Relaxed surfaces of Mo6C8Ti2V2ZnGe3 (Aem2)

Miller indices refer to the conventional cell with roughly a = 16.6 Å, b = 5.9 Å, c = 10.3 Å. A slab's termination, or an adsorbate's site, needn't be the most stable one. Unless it was free, the lattice is the bulk crystal's, which may come from another functional.

A (001) slab (32 C, 12 Ge, 24 Mo, 8 Ti, 8 V and 4 Zn atoms), relaxed in r2SCAN with the first 44 atoms held:
88
Lattice="6.0221 0 0 0 16.4279 0 0 0 26.8765" pbc="T T F"
Mo 4.517 5.025 10.835
Mo 1.506 11.403 10.835
C 1.506 1.318 10.853
C 4.517 1.324 10.859
Mo 1.506 4.955 10.875
Mo 4.517 11.473 10.875
C 1.506 15.104 10.859
C 4.517 15.11 10.853
V 0.009 2.593 11.693
V 3.002 2.593 11.693
V 3.02 13.835 11.693
V 6.013 13.835 11.693
Ge 0.04 6.981 11.764
Ge 2.971 6.981 11.764
Ge 3.051 9.447 11.764
Ge 5.982 9.447 11.764
Mo 1.506 0.004 12.565
C 1.506 3.727 12.557
C 4.517 3.779 12.551
C 1.506 12.649 12.551
C 4.517 12.7 12.557
Mo 4.517 16.424 12.565
C 3.013 1.298 13.412
C 6.02 1.298 13.412
Mo 0.042 4.916 13.419
Mo 2.969 4.916 13.419
Mo 3.053 11.512 13.419
Mo 5.98 11.512 13.419
C 0.002 15.129 13.412
C 3.009 15.129 13.412
Ti 1.506 2.518 14.313
Ti 4.517 2.527 14.303
Ge 1.506 6.985 14.261
Zn 4.517 7.037 14.311
Zn 1.506 9.391 14.311
Ge 4.517 9.443 14.261
Ti 1.506 13.901 14.303
Ti 4.517 13.91 14.313
Mo 0 0 15.179
Mo 3.011 0 15.179
C 3.014 3.783 15.196
C 6.019 3.783 15.196
C 0.003 12.644 15.196
C 3.008 12.644 15.196
Mo 1.506 -0.002 7.593
Mo 4.517 0.002 7.593
C 0 1.326 8.237
C 3.011 1.326 8.237
C 0 15.102 8.237
C 3.011 15.102 8.237
Ti 1.506 2.507 9.173
Ti 4.517 2.514 9.184
Ti 1.506 13.914 9.184
Ti 4.517 13.921 9.173
Mo 0 0 10.022
Mo 3.011 0 10.022
C 3.014 3.847 9.954
C 6.019 3.847 9.954
C 0.003 12.581 9.954
C 3.008 12.581 9.954
Mo 1.506 5.047 16.024
Mo 4.517 11.381 16.024
C 1.506 1.334 16.092
C 4.517 1.332 16.084
Mo 4.517 4.976 16.053
Mo 1.506 11.452 16.053
C 1.506 15.096 16.084
C 4.517 15.094 16.092
V 0.003 2.591 16.766
V 3.008 2.591 16.766
V 3.014 13.837 16.766
V 6.02 13.837 16.766
Ge 3.085 6.983 17.048
Ge 5.948 6.983 17.048
Ge 0.074 9.444 17.048
Ge 2.937 9.444 17.048
C 1.506 3.703 17.841
C 4.517 3.657 17.843
C 4.517 12.725 17.841
C 1.506 12.771 17.843
Mo 3.038 4.909 18.445
Mo 5.996 4.909 18.445
Mo 0.027 11.518 18.445
Mo 2.984 11.518 18.445
Ge 4.517 6.825 19.606
Zn 1.506 6.979 19.594
Zn 4.517 9.449 19.594
Ge 1.506 9.603 19.606

A (001) slab (32 C, 12 Ge, 24 Mo, 8 Ti, 8 V and 4 Zn atoms), relaxed in r2SCAN with the first 46 atoms held:
88
Lattice="6.0221 0 0 0 16.4279 0 0 0 26.8765" pbc="T T F"
Mo 1.506 -0.002 6.343
Mo 4.517 0.002 6.343
C 0 1.326 6.987
C 3.011 1.326 6.987
C 0 15.102 6.987
C 3.011 15.102 6.987
Ti 1.506 2.507 7.923
Ti 4.517 2.514 7.934
Ti 1.506 13.914 7.934
Ti 4.517 13.921 7.923
C 3.014 3.847 8.704
C 6.019 3.847 8.704
C 0.003 12.581 8.704
C 3.008 12.581 8.704
Mo 0 0 8.772
Mo 3.011 0 8.772
C 1.506 1.318 9.603
C 4.517 1.324 9.609
Mo 1.506 4.955 9.625
Mo 4.517 5.025 9.585
Mo 1.506 11.403 9.585
Mo 4.517 11.473 9.625
C 1.506 15.104 9.609
C 4.517 15.11 9.603
V 0.009 2.593 10.443
V 3.002 2.593 10.443
V 3.02 13.835 10.443
V 6.013 13.835 10.443
Ge 0.04 6.981 10.514
Ge 2.971 6.981 10.514
Ge 3.051 9.447 10.514
Ge 5.982 9.447 10.514
Mo 1.506 0.004 11.315
C 1.506 3.727 11.307
C 4.517 3.779 11.301
C 1.506 12.649 11.301
C 4.517 12.7 11.307
Mo 4.517 16.424 11.315
C 3.013 1.298 12.162
C 6.02 1.298 12.162
Mo 0.042 4.916 12.169
Mo 2.969 4.916 12.169
Mo 3.053 11.512 12.169
Mo 5.98 11.512 12.169
C 0.002 15.129 12.162
C 3.009 15.129 12.162
Ti 1.506 2.504 13.027
Ti 4.517 2.523 13.02
Ge 1.506 6.98 13.035
Ge 4.517 9.448 13.035
Ti 1.506 13.905 13.02
Ti 4.517 13.924 13.027
Zn 4.517 7.035 13.078
Zn 1.506 9.393 13.078
Mo 0 0 14.025
Mo 3.011 0 14.025
C 0.008 3.774 13.95
C 3.003 3.774 13.95
C 3.019 12.653 13.95
C 6.014 12.653 13.95
Mo 1.506 5.045 14.778
Mo 4.517 4.972 14.801
Mo 4.517 11.383 14.778
Mo 1.506 11.456 14.801
C 1.506 1.332 14.87
C 4.517 1.331 14.864
C 1.506 15.096 14.864
C 4.517 15.096 14.87
V 0.003 2.594 15.517
V 3.008 2.594 15.517
V 3.014 13.833 15.517
V 6.019 13.833 15.517
Ge 3.087 6.984 15.801
Ge 5.946 6.984 15.801
Ge 0.076 9.444 15.801
Ge 2.935 9.444 15.801
C 1.506 3.706 16.595
C 4.517 3.66 16.593
C 4.517 12.722 16.595
C 1.506 12.768 16.593
Mo 3.038 4.911 17.193
Mo 5.995 4.911 17.193
Mo 0.027 11.517 17.193
Mo 2.984 11.517 17.193
Zn 1.506 6.984 18.343
Zn 4.517 9.444 18.343
Ge 4.517 6.824 18.356
Ge 1.506 9.604 18.356

A (001) slab (32 C, 12 Ge, 24 Mo, 8 Ti, 8 V and 4 Zn atoms), relaxed in r2SCAN with the first 50 atoms held:
88
Lattice="6.0221 0 0 0 16.4279 0 0 0 26.8765" pbc="T T F"
Ge 4.517 6.825 6.021
Zn 1.506 6.979 6.033
Zn 4.517 9.449 6.033
Ge 1.506 9.603 6.021
Mo 3.038 4.909 7.181
Mo 5.996 4.909 7.181
Mo 0.027 11.518 7.181
Mo 2.984 11.518 7.181
C 1.506 3.703 7.785
C 4.517 3.657 7.783
C 4.517 12.725 7.785
C 1.506 12.771 7.783
Ge 3.085 6.983 8.578
Ge 5.948 6.983 8.578
Ge 0.074 9.444 8.578
Ge 2.937 9.444 8.578
V 0.003 2.591 8.86
V 3.008 2.591 8.86
V 3.014 13.837 8.86
V 6.02 13.837 8.86
C 1.506 1.334 9.535
C 4.517 1.332 9.542
C 1.506 15.096 9.542
C 4.517 15.094 9.535
Mo 1.506 5.047 9.602
Mo 4.517 4.976 9.573
Mo 4.517 11.381 9.602
Mo 1.506 11.452 9.573
Mo 0 0 10.447
Mo 3.011 0 10.447
C 3.014 3.783 10.431
C 6.019 3.783 10.431
C 0.003 12.644 10.431
C 3.008 12.644 10.431
Ti 1.506 2.518 11.314
Ti 4.517 2.527 11.323
Zn 4.517 7.037 11.315
Zn 1.506 9.391 11.315
Ti 1.506 13.901 11.323
Ti 4.517 13.91 11.314
Ge 1.506 6.985 11.366
Ge 4.517 9.443 11.366
C 3.013 1.298 12.215
C 6.02 1.298 12.215
Mo 0.042 4.916 12.208
Mo 2.969 4.916 12.208
Mo 3.053 11.512 12.208
Mo 5.98 11.512 12.208
C 0.002 15.129 12.215
C 3.009 15.129 12.215
Mo 1.506 0.002 13.05
C 1.506 3.743 13.094
C 4.517 3.786 13.097
C 1.506 12.642 13.097
C 4.517 12.685 13.094
Mo 4.517 16.426 13.05
V 0.012 2.567 13.873
V 2.999 2.567 13.873
V 3.023 13.861 13.873
V 6.01 13.861 13.873
Ge 0.009 6.955 14.034
Ge 3.002 6.955 14.034
Ge 3.02 9.473 14.034
Ge 6.013 9.473 14.034
C 1.506 1.332 14.752
C 4.517 1.333 14.751
Mo 1.506 4.916 14.784
Mo 4.517 4.941 14.757
Mo 1.506 11.487 14.757
Mo 4.517 11.512 14.784
C 1.506 15.095 14.751
C 4.517 15.096 14.752
Mo 0 0 15.587
Mo 3.011 0 15.587
C 3.014 3.801 15.665
C 6.019 3.801 15.665
C 0.003 12.627 15.665
C 3.008 12.627 15.665
Ti 1.506 2.485 16.438
Ti 4.517 2.493 16.427
Ti 1.506 13.935 16.427
Ti 4.517 13.942 16.438
C 3.012 1.316 17.378
C 6.021 1.316 17.378
C 0.001 15.111 17.378
C 3.01 15.111 17.378
Mo 4.517 0.002 18.028
Mo 1.506 16.426 18.028

A (001) slab with F added as an adsorbate (32 C, 1 F, 12 Ge, 24 Mo, 8 Ti, 8 V and 4 Zn atoms), relaxed in r2SCAN with the first 50 atoms held:
89
Lattice="6.0221 0 0 0 16.4279 0 0 0 26.8765" pbc="T T F"
Ge 4.517 6.825 6.021
Zn 1.506 6.979 6.033
Zn 4.517 9.449 6.033
Ge 1.506 9.603 6.021
Mo 3.038 4.909 7.181
Mo 5.996 4.909 7.181
Mo 0.027 11.518 7.181
Mo 2.984 11.518 7.181
C 1.506 3.703 7.785
C 4.517 3.657 7.783
C 4.517 12.725 7.785
C 1.506 12.771 7.783
Ge 3.085 6.983 8.578
Ge 5.948 6.983 8.578
Ge 0.074 9.444 8.578
Ge 2.937 9.444 8.578
V 0.003 2.591 8.86
V 3.008 2.591 8.86
V 3.014 13.837 8.86
V 6.02 13.837 8.86
C 1.506 1.334 9.535
C 4.517 1.332 9.542
C 1.506 15.096 9.542
C 4.517 15.094 9.535
Mo 1.506 5.047 9.602
Mo 4.517 4.976 9.573
Mo 4.517 11.381 9.602
Mo 1.506 11.452 9.573
Mo 0 0 10.447
Mo 3.011 0 10.447
C 3.014 3.783 10.431
C 6.019 3.783 10.431
C 0.003 12.644 10.431
C 3.008 12.644 10.431
Ti 1.506 2.518 11.314
Ti 4.517 2.527 11.323
Zn 4.517 7.037 11.315
Zn 1.506 9.391 11.315
Ti 1.506 13.901 11.323
Ti 4.517 13.91 11.314
Ge 1.506 6.985 11.366
Ge 4.517 9.443 11.366
C 3.013 1.298 12.215
C 6.02 1.298 12.215
Mo 0.042 4.916 12.208
Mo 2.969 4.916 12.208
Mo 3.053 11.512 12.208
Mo 5.98 11.512 12.208
C 0.002 15.129 12.215
C 3.009 15.129 12.215
Mo 1.506 0.003 13.049
C 1.506 3.744 13.094
C 4.517 3.789 13.098
C 1.505 12.64 13.098
C 4.517 12.683 13.094
Mo 4.517 16.425 13.05
V 0.014 2.572 13.873
V 2.997 2.572 13.873
V 3.025 13.855 13.873
V 6.008 13.855 13.873
Ge 0.008 6.953 14.038
Ge 3.003 6.953 14.038
Ge 3.02 9.475 14.038
Ge 6.013 9.475 14.038
C 1.506 1.337 14.749
C 4.517 1.337 14.748
C 1.506 15.09 14.747
C 4.517 15.09 14.75
Mo 1.506 4.912 14.787
Mo 4.517 4.939 14.762
Mo 1.505 11.49 14.76
Mo 4.517 11.515 14.788
Mo 3.019 0.001 15.587
Mo 6.015 0.001 15.586
C 3.014 3.796 15.668
C 6.019 3.796 15.668
C 0.003 12.632 15.668
C 3.008 12.632 15.668
Ti 1.506 2.475 16.434
Ti 4.517 2.482 16.428
Ti 1.506 13.945 16.419
Ti 4.516 13.954 16.442
C 3.019 1.296 17.366
C 6.013 1.296 17.366
C 3.018 15.132 17.365
C 6.015 15.132 17.365
Mo 1.506 16.426 18.026
Mo 4.516 0.002 18.102
F 4.506 16.425 20.009

A (001) slab with F added as an adsorbate (32 C, 1 F, 12 Ge, 24 Mo, 8 Ti, 8 V and 4 Zn atoms), relaxed in r2SCAN with the first 50 atoms held:
89
Lattice="6.0221 0 0 0 16.4279 0 0 0 26.8765" pbc="T T F"
Ge 4.517 6.825 6.021
Zn 1.506 6.979 6.033
Zn 4.517 9.449 6.033
Ge 1.506 9.603 6.021
Mo 3.038 4.909 7.181
Mo 5.996 4.909 7.181
Mo 0.027 11.518 7.181
Mo 2.984 11.518 7.181
C 1.506 3.703 7.785
C 4.517 3.657 7.783
C 4.517 12.725 7.785
C 1.506 12.771 7.783
Ge 3.085 6.983 8.578
Ge 5.948 6.983 8.578
Ge 0.074 9.444 8.578
Ge 2.937 9.444 8.578
V 0.003 2.591 8.86
V 3.008 2.591 8.86
V 3.014 13.837 8.86
V 6.02 13.837 8.86
C 1.506 1.334 9.535
C 4.517 1.332 9.542
C 1.506 15.096 9.542
C 4.517 15.094 9.535
Mo 1.506 5.047 9.602
Mo 4.517 4.976 9.573
Mo 4.517 11.381 9.602
Mo 1.506 11.452 9.573
Mo 0 0 10.447
Mo 3.011 0 10.447
C 3.014 3.783 10.431
C 6.019 3.783 10.431
C 0.003 12.644 10.431
C 3.008 12.644 10.431
Ti 1.506 2.518 11.314
Ti 4.517 2.527 11.323
Zn 4.517 7.037 11.315
Zn 1.506 9.391 11.315
Ti 1.506 13.901 11.323
Ti 4.517 13.91 11.314
Ge 1.506 6.985 11.366
Ge 4.517 9.443 11.366
C 3.013 1.298 12.215
C 6.02 1.298 12.215
Mo 0.042 4.916 12.208
Mo 2.969 4.916 12.208
Mo 3.053 11.512 12.208
Mo 5.98 11.512 12.208
C 0.002 15.129 12.215
C 3.009 15.129 12.215
Mo 1.507 0.003 13.05
Mo 4.516 16.425 13.05
C 1.503 3.745 13.095
C 4.518 3.788 13.099
C 1.504 12.64 13.099
C 4.519 12.683 13.095
V 0.014 2.56 13.876
V 2.998 2.581 13.868
V 3.024 13.846 13.868
V 6.008 13.868 13.876
Ge 0.009 6.952 14.037
Ge 3.003 6.952 14.039
Ge 3.019 9.477 14.039
Ge 6.013 9.477 14.037
C 1.505 1.334 14.746
C 4.517 1.333 14.745
C 1.505 15.095 14.745
C 4.518 15.095 14.746
Mo 1.505 4.909 14.79
Mo 4.517 4.935 14.764
Mo 1.505 11.494 14.764
Mo 4.517 11.52 14.791
Mo 0 0 15.572
Mo 3.011 0 15.58
C 3.014 3.791 15.667
C 6.019 3.792 15.674
C 0.003 12.637 15.674
C 3.008 12.637 15.667
Ti 1.5 2.467 16.436
Ti 4.521 2.476 16.422
Ti 1.502 13.953 16.422
Ti 4.522 13.961 16.436
C 3.012 1.313 17.309
C 3.01 15.116 17.309
C 6.021 1.243 17.392
C 0.001 15.186 17.392
Mo 1.596 -0.001 18.095
Mo 4.427 0.003 18.095
F 3.015 0.001 19.745
